Relaxed structures: amorphous SiO2/HfO2 with an oxide layer of 75% Bi and 25% Sn

Each slab has the added oxide between SiO2 below and HfO2 above. Learned potentials melted, quenched and relaxed it. DFT then relaxed only its middle, for up to 12 steps.

A slab (Bi6Hf24O109Si24Sn2), relaxed in r2SCAN:
165
Lattice="10.5 0 0 0 10.5 0 0 0 30" pbc="T T F"
O 9.98 6.447 5.368
O 8.835 9.25 5.389
O 1.002 4.284 5.714
O 8.344 1.584 5.795
Si 9.176 7.733 6.007
O 3.7 4.014 6.132
O 8.813 4.104 6.11
O 4.013 0.08 6.17
O 2.123 1.965 6.235
Si 10.143 5.045 6.209
O 7.734 7.048 6.199
O 5.351 8.254 6.162
Si 8.335 0.041 6.318
O 6.27 3.27 6.38
Si 2.203 3.553 6.54
Si 7.845 2.907 6.631
O 1.362 9.98 6.594
O 6.756 10.362 6.657
Si 2.582 0.539 6.822
O 5.545 5.747 6.75
Si 5.262 9.753 6.786
Si 5.084 4.227 6.948
Si 6.294 7.138 6.88
O 10.095 8.07 7.303
O 9.394 0.018 7.573
Si 0.196 9.522 7.659
O 10.331 5.324 7.811
O 1.98 3.914 8.128
O 7.871 2.614 8.246
O 2.798 0.661 8.421
O 6.611 7.559 8.427
O 4.989 9.603 8.373
O 4.756 4.007 8.518
Si 0.583 4.335 8.858
O 10.26 2.956 9.03
O 0.914 9.46 9.107
Si 5.952 8.735 9.348
Si 8.782 2.666 9.567
Si 2.032 0.033 9.714
O 7.151 9.687 9.839
Si 4.878 4.046 10.123
O 0.902 5.103 10.248
O 2.771 6.94 10.286
O 8.69 1.283 10.392
O 8.432 3.986 10.423
O 3.098 9.596 10.478
O 6.044 5.084 10.617
O 5.156 8.113 10.614
O 3.452 4.46 10.733
O 1.462 1.054 10.787
O 5.253 2.605 10.775
Si 7.789 0.082 11.025
Si 2.299 5.528 10.982
Si 3.574 8.165 10.989
Bi 9.441 7.647 11.321
Si 7.416 4.732 11.451
O 8.627 9.537 11.944
O 6.707 0.844 11.966
O 8.111 6.056 12.071
Si 5.946 2.282 12.229
O 7.01 3.526 12.506
O 2.038 5.791 12.555
O 3.219 8.083 12.567
O 0.476 7.865 12.693
Bi 2.138 0.776 12.822
O 2.417 2.794 13.094
Si 1.908 7.29 13.223
O 5.023 2.065 13.488
O 0.26 0.347 13.605
Bi 8.931 1.094 14.003
Sn 3.641 3.013 14.67
O 2.123 7.393 14.782
O 10.123 2.648 14.933
O 5.135 4.54 15.092
O 2.425 4.435 15.43
O 2.22 1.675 15.567
Bi 5.169 6.554 15.613
O 8.566 10.336 15.674
Si 0.793 2.21 16.019
Bi 9.293 4.453 16.129
O 4.664 2.35 16.271
O 7.787 3.04 16.355
O 0.087 8.759 16.471
O 3.615 9.08 16.63
Sn 1.939 8.089 16.673
Si 2.129 5.049 16.849
O 6.821 5.779 16.772
Si 9.698 10.047 16.762
O 0.13 0.937 16.885
Hf 6.003 3.639 16.879
O 0.89 6.163 16.92
O 3.498 6.22 16.932
O 0.629 3.55 16.976
Bi 3.796 0.396 17.841
O 9.094 10.063 18.326
O 9.073 4.896 18.382
O 2.366 4.719 18.461
O 1.738 9.936 18.452
O 5.931 10.128 18.491
O 6.043 2.36 18.552
O 5.411 4.789 18.578
O 9.053 7.365 18.73
O 2.052 2.038 18.786
O 2.072 7.394 18.761
O 5.576 7.364 18.778
O 9.133 2.09 18.859
Hf 7.307 6.179 18.885
Hf 7.403 0.927 19.042
Hf 0.233 6.205 18.977
Hf 0.422 0.962 19.081
Hf 3.887 6.182 19.118
O 3.839 9.918 20.02
Hf 5.62 8.901 20.145
Hf 2.213 3.421 20.204
Hf 5.541 3.477 20.241
Hf 9.11 3.573 20.195
Hf 9.091 8.779 20.244
Hf 2.103 8.892 20.213
O 0.375 4.701 20.252
O 7.359 4.726 20.284
O 3.831 4.775 20.532
O 0.266 9.999 20.499
O 7.463 10.012 20.482
O 0.315 7.447 20.64
O 7.36 7.468 20.63
O 0.378 2.248 20.721
O 7.319 2.195 20.708
O 3.926 2.274 20.691
O 3.822 7.505 20.695
O 2.103 3.381 22.338
O 5.607 3.386 22.34
O 9.104 3.382 22.334
O 2.118 8.635 22.345
O 9.109 8.632 22.347
O 5.613 8.636 22.35
O 2.109 0.859 22.535
O 5.609 0.862 22.541
O 9.109 0.858 22.529
O 2.109 6.112 22.533
O 5.609 6.112 22.54
O 9.109 6.111 22.533
Hf 0.358 1.976 22.819
Hf 3.858 1.977 22.826
Hf 7.36 1.977 22.823
Hf 0.359 7.227 22.828
Hf 3.86 7.228 22.832
Hf 7.36 7.231 22.833
Hf 2.105 4.641 23.919
Hf 5.607 4.642 23.924
Hf 9.107 4.641 23.918
Hf 2.11 9.893 23.927
Hf 5.61 9.895 23.931
Hf 9.111 9.895 23.925
O 0.355 3.352 24.288
O 3.856 3.352 24.293
O 7.358 3.353 24.292
O 0.358 5.791 24.349
O 0.362 8.603 24.297
O 3.861 8.605 24.302
O 7.361 8.604 24.305
O 0.357 0.545 24.351
O 3.857 0.544 24.355
O 7.364 0.545 24.352
O 3.854 5.791 24.355
O 7.36 5.792 24.353

A slab (Bi6Hf24O109Si24Sn2), relaxed in r2SCAN:
165
Lattice="10.5 0 0 0 10.5 0 0 0 30" pbc="T T F"
O 6.786 10.088 5.491
O 1.712 0.873 5.619
O 9.535 0.22 5.696
O 4.285 0.281 5.684
O 4.627 8.132 5.75
O 3.583 2.873 6.043
O 4.343 5.45 5.998
O 7.779 2.079 6.05
O 2.183 6.984 6.066
Si 5.308 9.598 6.101
Si 8.001 0.454 6.229
Si 3.167 1.306 6.252
Si 0.483 0.132 6.431
O 9.868 6.897 6.375
Si 3.774 6.914 6.462
O 8.024 4.979 6.642
O 0.832 9.074 6.704
Si 4.42 4.039 6.825
Si 0.841 7.464 6.853
Si 7.532 3.424 6.974
O 5.934 3.531 7.032
Si 8.569 6.41 7.264
O 7.524 7.674 7.506
O 5.565 9.463 7.698
O 7.997 10.326 7.758
O 0.487 0.898 7.878
O 3.092 1.121 7.857
O 3.866 6.94 8.106
O 8.294 2.97 8.325
O 3.903 4.361 8.34
Si 7.041 9.083 8.26
O 1.005 6.893 8.377
Si 1.804 0.98 8.822
O 9.058 6.115 8.775
Si 3.947 5.738 9.213
Si 10.295 7.065 9.45
O 9.812 8.625 9.378
O 9.323 0.932 9.72
Si 8.911 2.487 9.727
O 5.509 5.935 9.78
O 6.93 8.749 9.835
O 1.296 10.263 9.845
O 1.946 2.208 9.858
O 10.226 3.411 9.973
Si 10.161 10.075 10.143
O 3.075 5.695 10.531
Bi 6.951 6.897 10.812
O 7.848 2.848 10.922
Si 0.943 2.912 10.919
O 0.168 6.576 10.93
O 4.164 3.294 11.246
O 9.559 9.896 11.586
Si 3.231 4.537 11.706
O 1.683 4.053 11.752
Bi 4.866 1.446 11.906
O 9.116 4.883 12.043
O 0.292 1.99 12.086
Si 8.019 3.713 12.305
O 2.993 0.602 12.436
Si 10.048 6.167 12.403
O 6.665 4.461 12.689
O 9.071 7.364 12.857
O 3.788 5.131 13.084
O 1.177 9.115 13.075
O 3.891 8.665 13.218
Si 2.619 9.751 13.225
O 8.616 2.694 13.44
Sn 9.647 9.236 13.385
Si 10.18 2.202 13.566
O 0.591 5.807 13.594
O 5.305 2.186 13.774
O 7.769 9.818 13.82
Sn 5.217 4.163 14.093
O 10.225 0.73 14.263
O 0.411 3.328 14.476
Si 4.127 8.816 14.854
O 2.879 9.968 14.92
Si 0.396 4.904 14.961
O 5.468 9.663 15.168
O 9.985 8.665 15.344
Si 7.117 9.705 15.286
O 5.898 5.513 15.387
O 9.433 5.327 15.584
O 3.846 7.533 15.745
O 4.09 3.748 15.754
O 7.442 8.277 15.983
Bi 0.639 10.332 16.046
O 1.464 5.156 16.152
O 7.516 0.419 16.314
Hf 9.01 7.105 16.435
Hf 4.293 5.716 16.544
Bi 8.236 2.446 16.563
Bi 4.457 1.686 16.657
O 10.322 1.737 16.954
O 0.152 7.196 17.628
O 6.095 2.684 17.659
O 2.903 2.148 18.02
O 5.165 6.576 18.138
O 8.035 6.821 18.137
O 3.282 4.773 18.172
Hf 1.311 5.383 18.204
O 4.835 10.371 18.22
Bi 6.108 8.571 18.35
O 10.114 10.095 18.395
O 2.14 10.166 18.395
O 8.414 3.144 18.605
Hf 0.994 1.411 18.677
O 2.409 7.026 18.682
O 0.892 3.451 18.989
Hf 1.043 8.543 18.999
Hf 6.419 3.031 19.625
O 10.264 5.504 19.688
Hf 3.318 3.278 19.797
Hf 3.967 6.387 19.864
Hf 3.693 10.319 19.875
O 4.826 1.868 20.011
O 5.032 4.517 20.008
Hf 8.745 6.786 19.973
O 4.707 8.382 19.975
Hf 9.603 3.571 20.117
Hf 8.909 10.31 20.063
O 10.116 1.516 20.18
O 10.021 8.41 20.274
O 7.548 8.643 20.317
O 7.506 1.383 20.419
O 2.303 1.465 20.431
O 7.802 4.876 20.455
O 2.418 5.058 20.491
O 2.27 8.811 20.531
O 3.567 3.27 22.092
O 8.818 3.266 22.088
O 3.568 6.769 22.091
O 8.817 6.765 22.089
O 3.567 10.267 22.091
O 8.817 10.265 22.089
O 1.039 3.266 22.287
O 6.29 3.266 22.286
O 1.04 6.768 22.286
O 6.288 6.766 22.284
O 1.039 10.268 22.287
O 6.288 10.266 22.284
Hf 2.151 1.518 22.575
Hf 7.402 1.516 22.571
Hf 2.152 5.019 22.575
Hf 7.403 5.016 22.571
Hf 2.153 8.518 22.574
Hf 7.402 8.517 22.572
Hf 4.817 3.266 23.676
Hf 10.065 3.266 23.675
Hf 4.816 6.765 23.675
Hf 10.064 6.765 23.674
Hf 4.816 10.265 23.676
Hf 10.066 10.265 23.675
O 3.518 1.519 24.049
O 8.767 1.519 24.046
O 8.768 5.018 24.047
O 3.519 8.519 24.05
O 8.768 8.517 24.047
O 0.71 1.516 24.099
O 5.96 1.516 24.097
O 0.709 5.016 24.097
O 3.518 5.023 24.051
O 5.96 5.015 24.097
O 0.71 8.517 24.099
O 5.961 8.515 24.095

A slab (Bi6Hf24O109Si24Sn2), relaxed in r2SCAN:
165
Lattice="10.5 0 0 0 10.5 0 0 0 29" pbc="T T F"
O 7.659 10.104 5.044
O 9.969 1.146 5.141
O 10.209 9.089 5.053
O 5.078 9.391 5.118
O 5.818 1.536 5.158
O 4.571 6.675 5.234
O 2.568 8.235 5.254
O 1.618 2.688 5.404
Si 6.171 0 5.62
O 4.926 4.071 5.605
O 2.42 5.132 5.645
Si 9.177 10.267 5.574
Si 4.148 8.184 5.708
O 7.561 3.459 5.793
Si 1.2 8.951 5.768
O 1.77 10.483 5.779
Si 0.911 1.338 5.91
Si 6.017 2.934 5.998
Si 4.015 5.354 6.023
Si 1.333 4.062 6.239
O 10.188 4.301 6.245
Si 8.727 3.839 6.882
O 0.701 8.116 7.072
O 6.209 0.022 7.249
O 9.097 10.41 7.214
O 4.386 8.223 7.33
O 0.667 1.459 7.51
O 5.759 2.565 7.568
O 4.184 5.686 7.631
O 8.077 5.046 7.743
O 1.819 3.884 7.76
O 8.884 2.545 7.856
Si 9.695 1.157 8.1
Si 5.887 1.155 8.359
Si 4.749 7.035 8.391
O 6.361 6.863 8.601
Si 0.97 7.788 8.607
O 4.312 0.903 8.883
O 1.277 6.213 8.889
O 2.275 8.687 8.992
Si 7.399 5.681 9.059
Si 1.843 4.694 9.177
O 10.296 8.422 9.474
O 9.807 0.644 9.592
O 6.752 1.063 9.726
O 6.712 4.447 9.869
O 3.297 4.686 9.937
O 4.166 7.254 9.879
O 8.333 6.434 10.141
O 0.84 3.999 10.267
Si 9.761 9.683 10.334
Si 3.742 0.69 10.388
Si 3.059 8.367 10.364
O 8.255 9.33 10.566
O 2.192 0.877 10.768
O 4.015 9.62 10.775
Bi 6.462 8.658 11.152
Si 6.327 1.263 11.326
O 4.726 1.578 11.322
Si 6.74 4.121 11.459
O 2.024 8.056 11.507
Si 3.643 4.607 11.556
O 0.098 9.992 11.685
O 7.083 2.584 11.848
Si 1.131 3.516 11.814
Si 8.466 6.432 11.796
O 5.217 4.419 11.944
Si 1.166 0.647 12.045
O 2.744 3.326 12.03
O 0.388 2.099 12.09
O 7.954 4.914 12.172
O 9.905 6.95 12.157
O 6.562 10.491 12.281
O 3.139 5.875 12.376
O 7.337 7.36 12.525
Sn 1.283 6.63 12.655
O 0.621 4.643 12.846
O 1.835 0.292 13.456
Bi 9.478 3.104 14.381
O 1.317 7.017 14.559
O 1.091 2.785 14.792
O 6.946 4.802 14.919
Bi 5.47 3.282 15.007
Sn 1.871 1.06 15.302
Bi 6.728 9.794 15.333
O 8.041 8.157 15.414
O 9.165 1.425 15.579
Bi 1.577 5.198 15.58
O 5.396 8.093 15.634
O 3.814 1.286 15.68
O 4.224 4.728 15.693
O 9.786 4.727 15.686
Hf 6.852 6.555 15.748
O 0.884 0.184 16.827
O 5.656 2.923 17.2
O 0.559 6.226 17.339
Bi 9.674 8.189 17.257
O 5.829 10.124 17.272
O 8.238 6.323 17.35
O 5.728 6.351 17.429
O 0.39 3.048 17.5
O 3.204 6.513 17.499
O 8.452 10.095 17.451
Hf 9.635 1.366 17.571
O 8.358 3.053 17.581
O 3.312 9.889 17.569
Hf 4.351 1.24 17.728
O 3.14 2.998 17.685
Hf 4.467 8.199 17.669
Hf 4.361 4.701 17.797
Hf 9.675 4.665 17.829
O 0.719 8.361 18.877
Hf 7 2.939 19.027
Hf 1.801 6.519 19.02
Hf 1.845 10.03 18.985
Hf 7.12 10.034 18.999
Hf 1.687 2.966 19.078
Hf 7.053 6.456 19.073
O 5.899 8.268 19.079
O 0.597 1.14 19.183
O 5.86 1.239 19.178
O 5.862 4.65 19.211
O 0.611 4.753 19.346
O 8.413 8.168 19.348
O 3.164 1.199 19.456
O 8.397 1.244 19.453
O 3.14 4.817 19.473
O 8.396 4.812 19.486
O 3.197 8.186 19.474
O 2.018 2.984 21.131
O 7.269 2.986 21.135
O 2.023 6.487 21.133
O 7.272 6.485 21.134
O 2.021 9.989 21.134
O 7.271 9.988 21.135
O 4.546 2.986 21.333
O 9.797 2.985 21.33
O 4.55 6.484 21.331
O 9.8 6.485 21.328
O 4.549 9.986 21.331
O 9.798 9.986 21.337
Hf 3.436 1.234 21.616
Hf 8.686 1.235 21.62
Hf 3.436 4.735 21.618
Hf 8.685 4.735 21.617
Hf 3.438 8.235 21.617
Hf 8.687 8.235 21.619
Hf 0.773 2.984 22.718
Hf 6.021 2.985 22.722
Hf 0.772 6.484 22.719
Hf 6.024 6.484 22.721
Hf 0.776 9.984 22.722
Hf 6.023 9.985 22.72
O 2.071 1.236 23.09
O 4.878 1.236 23.144
O 7.319 1.237 23.093
O 10.13 1.237 23.146
O 2.068 4.735 23.088
O 4.877 4.736 23.146
O 7.319 4.734 23.091
O 10.127 4.735 23.141
O 2.07 8.236 23.09
O 4.879 8.236 23.143
O 7.32 8.233 23.091
O 10.129 8.232 23.145

A slab (Bi6Hf24O109Si24Sn2), relaxed in r2SCAN:
165
Lattice="10.5 0 0 0 10.5 0 0 0 30" pbc="T T F"
O 7.376 3.233 5.144
O 6.539 0.26 5.552
Si 7.037 1.801 5.929
O 9.09 5.178 6.044
O 6.461 5.6 6.098
Si 7.638 4.477 6.185
O 8.537 1.467 6.457
O 10.352 9.984 6.514
O 4.227 7.091 6.558
O 6.605 8.215 6.617
O 0.634 2.072 6.737
O 5.668 2.308 6.669
O 10.481 7.232 6.772
Si 6.073 9.755 6.769
Si 5.798 6.813 6.927
O 4.453 9.65 6.906
Si 9.944 0.983 7.043
O 2.06 8.692 7.039
O 3.15 3.108 7.134
O 0.946 4.693 7.146
Si 10.15 5.696 7.169
Si 0.469 8.68 7.289
Si 3.575 8.362 7.376
Si 1.544 3.213 7.475
O 7.687 3.846 7.683
Si 4.573 2.698 7.795
O 6.627 10.364 8.184
O 5.784 6.479 8.534
O 9.738 0.863 8.644
O 5.279 3.87 8.71
O 9.519 5.755 8.663
O 4.537 1.378 8.751
O 0.088 8.867 8.871
O 3.736 7.984 8.965
O 1.504 2.949 9.063
Si 6.876 3.673 9.067
Si 5.978 0.838 9.316
O 6.976 2.127 9.536
Si 4.964 7.251 9.732
Si 10.374 10.262 9.656
O 1.275 0.426 10.123
O 7.527 4.755 10.099
Si 8.892 5.667 10.134
O 6.124 8.234 10.246
Si 1.619 1.99 10.367
O 8.719 7.159 10.732
O 5.949 0.182 10.807
O 9.444 9.827 10.893
O 3.098 2.117 10.984
O 9.978 4.941 11.041
O 4.26 6.66 11.098
O 0.538 2.563 11.454
Si 6.132 9.234 11.515
Si 9.014 8.447 11.659
Si 0.432 4.104 11.988
O 1.921 4.752 12.026
O 7.556 8.902 12.28
Sn 3.304 3.421 12.412
O 5.188 3.773 12.434
O 4.854 8.848 12.433
Si 3.91 7.497 12.499
O 2.346 7.901 12.663
O 10.137 8.135 12.788
O 10.277 4.069 13.454
O 7.687 4.989 13.569
Si 1.077 8.379 13.611
O 4.401 6.657 13.806
O 1.157 9.98 13.885
O 2.556 2.572 13.967
O 6.459 0.094 14.09
O 8.028 2.575 14.07
Sn 6.221 3.604 14.062
Si 8.875 4.05 14.207
Bi 8.714 0.366 14.365
Hf 1.762 1.101 14.905
Bi 6.196 6.829 14.909
O 1.009 7.572 15.002
O 3.774 0.14 15.132
Si 5.348 0.614 15.09
O 10.331 1.61 15.218
O 5.358 2.237 15.2
O 5.806 4.887 15.552
O 9.018 4.37 15.762
O 8.412 10.107 16.337
O 5.662 0.049 16.636
Bi 2.177 7.022 16.704
O 2.177 1.386 16.848
O 5.359 7.451 16.808
O 1.201 4.014 16.929
Bi 9.874 3.002 17.089
Hf 3.669 0.068 17.319
O 2.542 9.008 17.314
Bi 6.144 3.591 17.678
Hf 7.224 10.027 17.837
O 4.098 1.902 18.325
Hf 2.382 3.191 18.271
O 0.866 7.013 18.327
Si 5.787 7.065 18.323
O 7.392 1.439 18.421
O 8.221 4.069 18.369
O 3.849 4.606 18.368
O 6.316 5.561 18.585
O 7.094 8.014 18.694
O 4.727 10.071 19.121
O 1.088 1.941 19.268
O 4.535 7.183 19.365
O 0.926 4.514 19.67
O 8.22 9.959 19.693
O 5.956 3.308 20.001
Bi 0.868 9.841 20.065
Hf 7.831 4.721 20.219
Hf 0.902 6.568 20.19
Hf 7.992 1.379 20.334
Hf 4.463 1.644 20.268
Hf 4.396 5.006 20.268
O 3.171 3.181 20.493
O 2.272 8.253 20.533
O 9.065 3.13 20.647
O 10.07 8.248 20.627
Hf 4.228 8.856 20.629
Hf 7.95 8.258 20.732
Hf 0.591 2.977 20.815
O 9.325 5.952 20.832
O 2.971 0.388 20.975
O 2.73 5.843 21.026
O 6.2 0.849 21.056
O 9.881 0.845 21.063
O 6.245 5.727 21.06
O 6.1 8.412 21.191
O 0.947 4.461 22.622
O 4.441 4.462 22.621
O 7.944 4.466 22.616
O 0.941 9.712 22.619
O 4.45 9.713 22.617
O 7.94 9.714 22.619
O 0.943 1.737 22.819
O 4.446 1.737 22.812
O 7.944 1.742 22.803
O 0.946 6.987 22.814
O 4.444 6.989 22.811
O 7.943 6.99 22.812
Hf 2.693 0.625 23.102
Hf 6.196 0.622 23.101
Hf 9.691 0.624 23.103
Hf 2.694 5.872 23.107
Hf 6.193 5.874 23.102
Hf 9.693 5.875 23.102
Hf 0.944 3.21 24.206
Hf 4.446 3.207 24.204
Hf 7.943 3.208 24.198
Hf 0.944 8.458 24.202
Hf 4.445 8.458 24.202
Hf 7.943 8.459 24.203
O 2.695 2.059 24.63
O 6.198 2.057 24.627
O 9.689 2.06 24.629
O 2.693 4.5 24.58
O 6.192 4.499 24.572
O 9.692 4.502 24.573
O 2.695 7.31 24.63
O 6.192 7.308 24.629
O 9.693 7.31 24.628
O 2.694 9.751 24.571
O 6.193 9.751 24.577
O 9.688 9.752 24.574

A slab (Bi6Hf24O109Si24Sn2), relaxed in r2SCAN:
165
Lattice="10.5 0 0 0 10.5 0 0 0 30" pbc="T T F"
O 6.931 1.698 5.376
O 6.355 4.455 5.606
O 7.755 9.486 5.6
O 8.863 3.273 5.725
O 6.727 7.056 5.875
Si 7.271 3.165 6.02
O 9.401 7.14 5.963
Si 6.895 0.259 6.178
O 0.881 2.665 6.213
O 5.298 10.439 6.18
O 4.234 6.1 6.29
Si 8.002 7.991 6.262
Si 5.842 5.8 6.421
O 1.516 6.285 6.429
O 3.029 1.208 6.798
O 3.01 3.944 6.82
Si 10.006 3.238 6.862
Si 2.876 5.554 7.014
Si 10.464 6.344 6.969
Si 2.219 2.569 7.132
O 10.113 4.796 7.308
Si 4.367 0.51 7.383
O 7.133 3.147 7.633
O 7.339 0.576 7.736
O 8.03 8.326 7.847
O 6.109 5.636 8.008
O 9.803 2.257 8.181
O 5.075 1.674 8.286
O 4.183 9.731 8.345
O 10.271 7.116 8.393
Si 6.678 1.872 8.503
O 2.779 5.827 8.614
O 1.797 2.549 8.712
Si 8.895 7.682 9.051
O 5.753 7.97 9.123
Si 0.36 2.37 9.445
Si 6.265 6.48 9.353
O 7.863 6.552 9.713
Si 4.815 9.124 9.667
O 6.982 1.895 10.09
Si 3.497 5.522 10.095
O 9.174 8.774 10.191
O 5.084 5.868 10.27
O 0.467 1.027 10.354
O 5.811 10.1 10.441
O 10.481 3.567 10.495
O 3.463 3.976 10.569
O 3.627 8.698 10.642
Si 6.003 1.046 11.096
O 1.042 8.318 11.056
O 4.546 1.721 11.265
O 2.722 6.363 11.255
Si 2.53 7.938 11.531
Si 10.056 8.669 11.537
Si 4.312 3.251 11.756
O 5.849 3.764 11.935
Si 0.5 0.814 11.963
Si 10.085 3.651 12.091
O 8.514 4.03 12.242
O 10.029 10.078 12.327
O 2.001 0.508 12.511
O 6.662 0.742 12.544
O 6.827 6.086 12.478
O 9.464 7.579 12.558
O 10.365 2.12 12.678
Si 7.02 4.485 12.763
O 0.529 4.55 13.043
O 2.691 8.474 13.063
O 3.559 3.373 13.158
Sn 7.774 7.432 13.475
Si 2.77 10.029 13.595
O 4.354 10.41 13.678
Si 5.981 10.425 13.773
O 6.493 8.861 13.861
Bi 1.921 3.472 14.378
O 6.919 4.21 14.351
O 2 10.176 14.99
O 6.454 0.65 15.12
O 8.202 6.795 15.262
O 2.665 5.147 15.377
Bi 8.595 4.717 15.551
O 3.256 1.846 16.357
Sn 1.765 0.61 16.747
Bi 8.86 0.696 16.701
Bi 1.724 6.327 16.733
Bi 5.919 7.859 16.659
Bi 5.268 1.032 16.873
O 0.264 1.978 17.148
O 0.199 4.942 17.107
O 4.293 9.193 17.1
O 7.314 9.278 17.22
O 0.371 9.679 17.153
O 7.602 4.955 17.309
O 7.381 2.087 17.398
O 2.474 5.343 18.572
O 2.322 0.056 18.695
Hf 0.449 3.723 18.663
O 8.991 0.122 18.805
Hf 7.155 3.725 18.766
O 5.343 2.543 18.922
O 5.464 5.048 18.906
O 5.74 7.768 18.88
O 2.183 2.737 19.006
O 2.072 7.989 18.968
O 9.168 7.969 19.048
O 9.132 3.064 19.113
Hf 0.339 9.199 19.089
O 5.65 10.332 19.07
Hf 3.882 9.192 19.201
Hf 7.421 9.223 19.325
Hf 3.842 3.944 19.377
O 0.286 5.381 20.027
O 7.575 5.364 20.215
Hf 5.689 6.401 20.417
Hf 2.105 6.537 20.399
O 0.379 0.126 20.499
Hf 5.622 1.245 20.529
Hf 2.107 1.293 20.468
Hf 9.11 1.466 20.458
Hf 9.17 6.549 20.491
O 3.805 0.095 20.717
O 7.451 0.132 20.785
O 7.276 2.633 20.832
O 3.801 5.34 20.814
O 3.925 7.842 20.802
O 0.4 2.603 20.913
O 0.429 7.814 20.948
O 7.339 7.835 20.924
O 3.864 2.625 20.974
O 2.124 1.462 22.578
O 5.627 1.463 22.578
O 9.122 1.456 22.575
O 2.119 6.711 22.576
O 5.625 6.713 22.573
O 9.128 6.706 22.574
O 2.125 3.987 22.767
O 5.624 3.989 22.764
O 9.124 3.982 22.77
O 2.125 9.237 22.767
O 5.624 9.239 22.765
O 9.126 9.234 22.767
Hf 0.375 2.869 23.059
Hf 3.874 2.872 23.059
Hf 7.373 2.869 23.06
Hf 0.374 8.117 23.06
Hf 3.873 8.123 23.057
Hf 7.373 8.12 23.055
Hf 2.125 0.204 24.16
Hf 5.625 0.205 24.158
Hf 9.124 0.203 24.158
Hf 2.124 5.455 24.158
Hf 5.624 5.456 24.155
Hf 9.124 5.454 24.159
O 0.372 1.494 24.53
O 3.875 1.497 24.53
O 7.375 1.496 24.534
O 0.372 6.745 24.535
O 3.873 6.747 24.526
O 7.374 6.747 24.526
O 0.376 4.303 24.585
O 3.875 4.306 24.584
O 7.371 4.306 24.585
O 0.375 9.553 24.586
O 3.875 9.555 24.586
O 7.373 9.555 24.582
